Relaxed structures: I4/mmm In(101) on P6/mmm ThNi2(10-10)

11 cells of In(101) on 7 of ThNi2(10-10), with [3-1-3] along [2-423]; the film is strained by +2.8% and −0.7% in the plane and −1.5% along its normal. The learned potential PET-MAD placed the film on the substrate, for up to three pairs of terminations. DFT then relaxed up to 6 Å on each side of the interface, with the rest of the substrate held and the rest of the film rigid, and the same atoms of each slab alone.

The interface (In55Ni56Th28), relaxed in r2SCAN+rVV10:
139
Lattice="3.7587 8.1315 0 -11.2762 4.0658 0 0 0 38.4" pbc="T T F"
Th -11.268 4.068 6.966
Th -7.509 4.068 6.966
Th -3.751 4.068 6.966
Th 0.008 4.068 6.966
Th -7.509 8.133 6.966
Th -3.751 8.133 6.966
Th 0.008 8.133 6.966
Ni -1.878 2.026 7.616
Ni -9.395 6.092 7.616
Ni -5.636 6.092 7.616
Ni -1.878 6.092 7.616
Ni 1.881 6.092 7.616
Ni -5.636 10.158 7.616
Ni -1.878 10.158 7.616
Ni -9.393 4.058 8.997
Ni -5.634 4.058 8.997
Ni -1.876 4.058 8.997
Ni -9.393 8.124 8.997
Ni -5.634 8.124 8.997
Ni -1.876 8.124 8.997
Ni 1.883 8.124 8.997
Th -3.762 2.029 10.24
Th -0.003 2.029 10.24
Th -7.52 6.095 10.24
Th -3.762 6.095 10.24
Th -0.003 6.095 10.24
Th -7.52 10.161 10.24
Th -3.762 10.161 10.24
Ni -9.401 4.065 11.352
Ni -5.642 4.065 11.352
Ni -1.883 4.065 11.352
Ni 1.876 4.065 11.352
Ni -5.642 8.131 11.352
Ni -1.883 8.131 11.352
Ni 1.876 8.131 11.352
Ni -5.638 2.033 12.511
Ni -1.879 2.033 12.511
Ni -9.397 6.099 12.511
Ni -5.638 6.099 12.511
Ni -1.879 6.099 12.511
Ni 1.879 6.099 12.511
Ni -5.638 10.164 12.511
Th 0 0 13.684
Th -7.517 4.066 13.684
Th -3.759 4.066 13.684
Th 0 4.066 13.684
Th -7.518 8.132 13.684
Th -3.759 8.132 13.684
Th 0 8.132 13.684
Ni -1.833 1.982 14.846
Ni -5.673 2.099 14.831
Ni -1.875 6.105 14.836
Ni -5.587 6.162 14.832
Ni 1.907 5.93 14.855
Ni -9.445 6.054 14.859
Ni -5.648 10.282 14.87
Ni -1.889 4.043 15.9
Ni 1.901 8.031 15.879
Ni -1.906 8.163 15.889
Ni -5.582 4.097 16.035
Ni -5.598 8.231 16.035
Ni -9.428 4.074 16.243
Ni -9.426 8.06 16.206
Th -7.461 6.125 17.029
Th -3.774 2.026 17.18
Th 0.006 5.963 17.217
Th 0.006 1.972 17.315
Th -3.763 6.144 17.258
Th -7.514 10.074 17.263
Th -3.761 10.29 17.254
Ni -1.895 3.978 18.198
Ni 1.777 8.009 18.17
Ni -1.82 8.118 18.177
Ni -5.66 4.309 18.428
Ni -5.701 8.044 18.449
Ni -9.23 7.651 18.636
Ni -9.155 4.606 18.66
Ni -5.612 10.408 19.542
Ni -1.977 1.883 19.592
Ni -5.386 1.953 19.626
Ni 1.714 5.939 19.555
Ni -2.106 6.094 19.594
Ni -7.114 6.16 19.658
Ni -4.711 6.172 19.913
In -3.659 3.839 20.14
In -0.044 7.927 20.137
In 3.532 7.961 20.078
In -3.667 8.504 20.101
In -0.284 4.17 20.189
In -7.247 3.67 20.381
In -7.404 8.641 20.369
In -9.488 6.127 20.749
In 1.475 5.808 22.134
In -6.081 6.239 22.14
In -2.953 6.178 22.067
In -1.905 1.793 22.167
In -1.518 9.914 22.219
In -5.817 10.748 22.177
In -0.704 4.217 23.548
In -4.017 8.661 23.543
In -7.195 3.934 23.631
In -7.486 8.414 23.614
In -3.853 3.883 23.717
In -9.656 6.074 23.658
In -0.621 7.461 23.677
In 3.112 7.75 23.762
In 0.307 0.943 26.272
In -2.426 2.791 26.272
In -8.235 3.161 26.272
In 0.649 4.27 26.272
In -5.16 4.639 26.272
In -2.084 6.118 26.272
In -7.893 6.487 26.272
In 0.991 7.596 26.272
In -4.818 7.966 26.272
In -1.743 9.444 26.272
In -7.552 9.814 26.272
In -0.472 2.685 28.857
In -6.281 3.055 28.857
In -3.206 4.533 28.857
In -9.015 4.903 28.857
In -0.13 6.012 28.857
In -5.939 6.381 28.857
In 2.945 7.49 28.857
In -2.864 7.86 28.857
In -8.673 8.229 28.857
In 0.211 9.338 28.857
In -5.598 9.708 28.857
In -1.597 1.121 31.54
In -4.33 2.969 31.54
In -1.255 4.448 31.54
In -7.064 4.817 31.54
In 1.82 5.926 31.54
In -3.989 6.296 31.54
In -9.798 6.665 31.54
In -0.913 7.774 31.54
In -6.722 8.144 31.54
In -3.647 9.622 31.54
In -6.38 11.47 31.54

The strained slab of I4/mmm In(101) alone (In55), relaxed in r2SCAN+rVV10:
55
Lattice="3.7587 8.1315 0 -11.2762 4.0658 0 0 0 24" pbc="T T F"
In -0.591 2.568 6.666
In -6.406 2.931 6.666
In -3.323 4.414 6.668
In -9.136 4.78 6.664
In -0.255 5.899 6.665
In -6.062 6.257 6.665
In 2.817 7.376 6.665
In -2.994 7.743 6.665
In -8.8 8.11 6.664
In 0.086 9.222 6.664
In -5.733 9.587 6.666
In -1.647 0.976 9.352
In -4.379 2.824 9.353
In -1.299 4.303 9.353
In -7.112 4.667 9.352
In 1.772 5.779 9.351
In -4.037 6.149 9.353
In -9.844 6.515 9.351
In -0.963 7.63 9.352
In -6.773 7.993 9.352
In -3.7 9.475 9.353
In -6.433 11.322 9.353
In 0.264 0.94 11.992
In -2.47 2.788 11.992
In -8.279 3.158 11.992
In 0.606 4.267 11.992
In -5.203 4.636 11.992
In -2.128 6.115 11.992
In -7.937 6.484 11.992
In 0.947 7.593 11.992
In -4.862 7.963 11.992
In -1.786 9.441 11.992
In -7.595 9.811 11.992
In -0.516 2.682 14.577
In -6.325 3.052 14.577
In -3.249 4.53 14.577
In -9.058 4.9 14.577
In -0.174 6.009 14.577
In -5.983 6.378 14.577
In 2.901 7.487 14.577
In -2.908 7.857 14.577
In -8.717 8.226 14.577
In 0.168 9.335 14.577
In -5.641 9.705 14.577
In -1.64 1.118 17.261
In -4.374 2.966 17.261
In -1.299 4.445 17.261
In -7.107 4.814 17.261
In 1.777 5.923 17.261
In -4.032 6.293 17.261
In -9.841 6.662 17.261
In -0.957 7.771 17.261
In -6.766 8.141 17.261
In -3.69 9.619 17.261
In -6.424 11.467 17.261

The interface (In55Ni56Th28), relaxed in r2SCAN+rVV10:
139
Lattice="3.7587 8.1315 0 -11.2762 4.0658 0 0 0 38.4" pbc="T T F"
Ni -9.408 4.034 6.69
Ni -5.649 4.034 6.69
Ni -1.89 4.034 6.69
Ni -9.408 8.099 6.69
Ni -5.649 8.099 6.69
Ni -1.89 8.099 6.69
Ni 1.868 8.099 6.69
Th -3.757 2.016 7.74
Th 0.002 2.016 7.74
Th -7.516 6.081 7.74
Th -3.757 6.081 7.74
Th 0.002 6.081 7.74
Th -7.516 10.147 7.74
Th -3.757 10.147 7.74
Ni -9.394 4.058 8.947
Ni -5.636 4.058 8.947
Ni -1.877 4.058 8.947
Ni -9.394 8.124 8.947
Ni -5.636 8.124 8.947
Ni -1.877 8.124 8.947
Ni 1.882 8.124 8.947
Ni -1.878 2.027 10.067
Ni -9.395 6.093 10.067
Ni -5.637 6.093 10.067
Ni -1.878 6.093 10.067
Ni 1.881 6.093 10.067
Ni -5.637 10.159 10.067
Ni -1.878 10.159 10.067
Th -7.518 4.063 11.283
Th -3.759 4.063 11.283
Th -0.001 4.063 11.283
Th -7.518 8.129 11.283
Th -3.759 8.129 11.283
Th -0.001 8.129 11.283
Th 3.758 8.129 11.283
Ni -5.638 2.033 12.405
Ni -1.879 2.033 12.405
Ni -9.397 6.099 12.405
Ni -5.638 6.099 12.405
Ni -1.879 6.099 12.405
Ni 1.879 6.099 12.405
Ni -5.638 10.164 12.405
Ni -9.397 4.066 13.579
Ni -5.638 4.066 13.579
Ni -1.879 4.066 13.579
Ni 1.879 4.066 13.579
Ni -5.638 8.132 13.579
Ni -1.879 8.132 13.579
Ni 1.879 8.132 13.579
Th -3.774 6.111 14.739
Th -3.762 2.025 14.785
Th 0.009 2.011 14.771
Th -7.529 6.095 14.761
Th -0.004 6.088 14.772
Th -7.52 10.152 14.769
Th -3.772 10.171 14.792
Ni -9.382 4.009 15.934
Ni -5.699 4.018 15.92
Ni -1.829 4.021 15.909
Ni 1.856 4.043 15.926
Ni 1.869 8.104 15.915
Ni -5.661 8.193 15.923
Ni -1.893 8.175 15.919
Ni -9.38 6.067 17.143
Ni -5.732 6.101 17.105
Ni -1.874 6.116 17.078
Ni -1.869 1.99 17.166
Ni 1.85 6.087 17.163
Ni -1.908 10.134 17.27
Ni -5.66 10.164 17.303
Th -3.766 4.163 18.098
Th -0.029 8.029 18.245
Th -7.548 8.095 18.213
Th -3.798 8.196 18.189
Th -7.537 12.118 18.191
Th -0.041 3.894 18.317
Th -7.495 4.051 18.292
Ni -1.87 5.851 19.42
Ni -2.414 2.003 19.477
Ni 1.793 5.702 19.486
Ni -9.506 5.872 19.498
Ni -5.468 6.369 19.452
Ni -5.018 2.256 19.582
Ni -5.609 10.39 19.721
In -0.423 1.597 21.111
In -3.314 9.903 21.076
In -2.337 3.939 21.229
In -5.525 4.42 21.179
In -6.054 8.19 21.223
In -0.025 6.152 21.256
In -3.373 6.815 21.255
In -9.168 7.737 21.269
In -7.863 10.722 21.277
In -8.862 4.283 21.428
In -0.014 9.155 21.499
In -7.013 4.073 23.912
In 1.824 5.325 23.926
In -4.01 5.505 23.925
In -9.867 6.037 23.885
In 2.246 8.569 23.872
In -3.69 8.865 23.921
In -1.225 3.758 23.985
In -0.999 7.084 23.97
In -6.762 7.359 23.983
In -6.302 10.72 23.951
In -4.348 2.311 24.082
In -2.307 2.274 26.6
In 0.768 3.752 26.6
In -5.041 4.122 26.6
In -10.85 4.492 26.6
In -1.965 5.601 26.6
In -7.774 5.97 26.6
In 1.11 7.079 26.6
In -4.699 7.449 26.6
In -1.624 8.927 26.6
In -7.433 9.297 26.6
In -4.357 10.775 26.6
In -0.353 2.168 29.185
In -6.162 2.538 29.185
In -3.087 4.016 29.185
In -8.896 4.386 29.185
In -0.011 5.495 29.185
In -5.82 5.864 29.185
In 3.064 6.973 29.185
In -2.745 7.342 29.185
In -8.554 7.712 29.185
In 0.33 8.821 29.185
In -5.479 9.191 29.185
In -1.478 0.604 31.868
In -4.211 2.452 31.868
In -1.136 3.931 31.868
In -6.945 4.3 31.868
In 1.939 5.409 31.868
In -3.87 5.779 31.868
In -9.679 6.148 31.868
In -0.794 7.257 31.868
In -6.603 7.627 31.868
In -3.528 9.105 31.868
In -6.262 10.953 31.868

The interface (In55Ni56Th28), relaxed in r2SCAN+rVV10:
139
Lattice="3.7587 8.1315 0 -11.2762 4.0658 0 0 0 40.32" pbc="T T F"
Ni -1.862 2.024 7.397
Ni -9.379 6.09 7.397
Ni -5.62 6.09 7.397
Ni -1.862 6.09 7.397
Ni 1.897 6.09 7.397
Ni -5.62 10.156 7.397
Ni -1.862 10.156 7.397
Ni -9.4 4.056 8.37
Ni -5.641 4.056 8.37
Ni -1.883 4.056 8.37
Ni -9.4 8.121 8.37
Ni -5.641 8.121 8.37
Ni -1.883 8.121 8.37
Ni 1.876 8.121 8.37
Th -3.755 2.026 9.382
Th 0.003 2.026 9.382
Th -7.514 6.092 9.382
Th -3.755 6.092 9.382
Th 0.003 6.092 9.382
Th -7.514 10.158 9.382
Th -3.755 10.158 9.382
Ni -9.397 4.059 10.684
Ni -5.639 4.059 10.684
Ni -1.88 4.059 10.684
Ni -9.397 8.124 10.684
Ni -5.639 8.124 10.684
Ni -1.88 8.124 10.684
Ni 1.879 8.124 10.684
Ni -1.88 2.027 11.786
Ni -9.398 6.093 11.786
Ni -5.639 6.092 11.786
Ni -1.88 6.093 11.786
Ni 1.878 6.092 11.786
Ni -5.639 10.158 11.786
Ni -1.88 10.158 11.786
Th 0 0 12.93
Th -7.517 4.066 12.93
Th -3.759 4.066 12.93
Th 0 4.066 12.93
Th -7.518 8.132 12.93
Th -3.759 8.132 12.93
Th 0 8.132 12.93
Ni -5.638 2.033 14.104
Ni -1.879 2.033 14.104
Ni -9.397 6.099 14.104
Ni -5.638 6.099 14.104
Ni -1.879 6.099 14.104
Ni 1.879 6.099 14.104
Ni -5.638 10.164 14.104
Ni -9.398 4.066 15.276
Ni -5.638 4.068 15.284
Ni -1.881 4.066 15.277
Ni -9.394 8.132 15.275
Ni -5.641 8.133 15.287
Ni -1.881 8.132 15.277
Ni 1.881 8.131 15.281
Th -3.76 2.047 16.441
Th 0.004 2.042 16.448
Th -3.763 6.102 16.449
Th 0 6.116 16.445
Th -7.516 10.167 16.446
Th -3.76 10.156 16.45
Th -7.52 6.098 16.45
Ni -9.392 4.052 17.646
Ni -5.642 4.064 17.647
Ni -1.869 4.082 17.639
Ni 1.875 4.093 17.642
Ni -1.887 8.144 17.64
Ni 1.884 8.173 17.644
Ni -5.636 8.111 17.657
Ni -5.652 2.038 19.131
Ni -1.867 2.06 19.136
Ni -9.396 6.105 19.084
Ni -5.652 6.087 19.138
Ni -1.869 6.112 19.127
Ni 1.868 6.132 19.098
Ni -5.626 10.145 19.116
Th -7.518 4.042 19.733
Th -11.265 4.072 19.727
Th -3.753 4.079 19.729
Th 0.002 4.096 19.729
Th -7.527 8.148 19.733
Th -0.009 8.191 19.724
Th -3.753 8.091 19.752
In -9.368 6.087 21.738
In -1.787 2.107 21.818
In -5.78 6.058 21.817
In -1.812 6.144 21.841
In 1.859 6.196 21.757
In -5.625 10.094 21.774
In -1.957 10.155 21.836
In -3.811 4.161 23.123
In 0.097 8.281 23.175
In 0.215 4.096 23.281
In -3.95 8.04 23.301
In -7.685 8.184 23.302
In -7.383 12.117 23.288
In -7.728 3.981 23.386
In -9.488 6.055 24.936
In -1.733 1.601 25.045
In -6.019 6.24 25.035
In 1.83 6.229 24.979
In -5.545 2.796 25.118
In -5.839 9.959 25.067
In -1.892 4.664 25.267
In -1.813 7.737 25.28
In -0.458 0.997 27.676
In -3.192 2.845 27.676
In -0.117 4.324 27.676
In -5.926 4.693 27.676
In -2.85 6.172 27.676
In -8.659 6.542 27.676
In 0.225 7.65 27.676
In -5.584 8.02 27.676
In -2.509 9.498 27.676
In -8.318 9.868 27.676
In -5.242 11.346 27.676
In -1.238 2.739 30.261
In -7.047 3.109 30.261
In 1.837 4.218 30.261
In -3.972 4.587 30.261
In -9.781 4.957 30.261
In -0.896 6.066 30.261
In -6.705 6.435 30.261
In 2.179 7.544 30.261
In -3.63 7.914 30.261
In -0.555 9.392 30.261
In -6.364 9.762 30.261
In -2.363 1.175 32.945
In 0.713 2.654 32.945
In -5.096 3.023 32.945
In -2.021 4.502 32.945
In -7.83 4.872 32.945
In 1.054 5.98 32.945
In -4.754 6.35 32.945
In -1.679 7.828 32.945
In -7.488 8.198 32.945
In -4.413 9.677 32.945
In -7.146 11.525 32.945
